Relaxed point defects in NbV7O20 (P1)

Each is one defect in a periodic cell, named by the atoms that it adds and removes. Nearby atoms may have rearranged, and its site needn't be the most stable one. Unless it was free, the lattice is the bulk crystal's, which may come from another functional.

One interstitial Cu atom (CuNb2O40V14, net moment 3 μB), relaxed in r2SCAN with the lattice free:
57
Lattice="5.4058 -6.7106 0.0626 10.8138 0.0011 0.0516 -27.081 -0.0651 11.4524" pbc="T T T"
O 4.151 -5.706 0.626
O 9.554 -5.634 0.629
V 1.318 -2.617 1.048
V 6.678 -2.571 1.106
O -0.151 -3.307 1.323
O 7.994 -3.679 1.422
O 5.244 -3.319 1.352
O 2.562 -3.645 1.505
O 1.436 -1.15 1.919
V 9.308 -4.727 2.096
O -3.979 -1.243 2.143
V 3.942 -4.719 2.308
O 0.115 -5.464 2.8
O 8.373 -5.824 2.943
O 5.598 -5.487 2.858
O 2.939 -5.839 3.03
Nb 6.672 -6.712 3.606
O -1.497 -3.487 3.627
Nb 1.15 -6.643 3.672
O 4.121 -3.542 3.818
O -0.219 -1.108 4.211
O -8.367 -1.509 4.392
O -5.653 -1.018 4.389
V -6.899 -2.196 4.737
V -1.443 -2.205 4.67
O -2.944 -1.32 4.807
O -3.88 -5.794 5.269
O 1.359 -5.548 5.282
O -12.085 -2.665 6.279
O -6.862 -2.635 6.42
Cu -13.624 -1.558 6.704
V -4.056 -5.59 6.977
V -9.574 -5.446 6.954
O -5.622 -4.821 7.251
O -11.094 -4.793 7.403
O -13.7 -4.623 7.505
O -8.333 -4.542 7.517
O -14.869 -0.386 7.497
O -9.436 -0.394 7.715
V -6.525 -3.485 7.989
V -11.981 -3.401 8.276
O -16.12 -2.504 8.468
O -13.321 -2.196 8.474
O -10.658 -2.509 8.637
O -18.789 -2.234 8.782
V -20.022 -1.313 9.277
V -14.876 -1.299 9.381
O -17.552 -4.396 9.55
O -12.16 -4.292 9.793
O -21.82 -0.163 9.779
O -16.358 -0.177 9.823
O -8.346 -6.636 10.022
O -13.719 -6.634 10.076
V -17.649 -5.924 10.318
V -12.198 -5.913 10.481
O -14.804 -2.281 10.776
O -20.325 -2.09 10.919
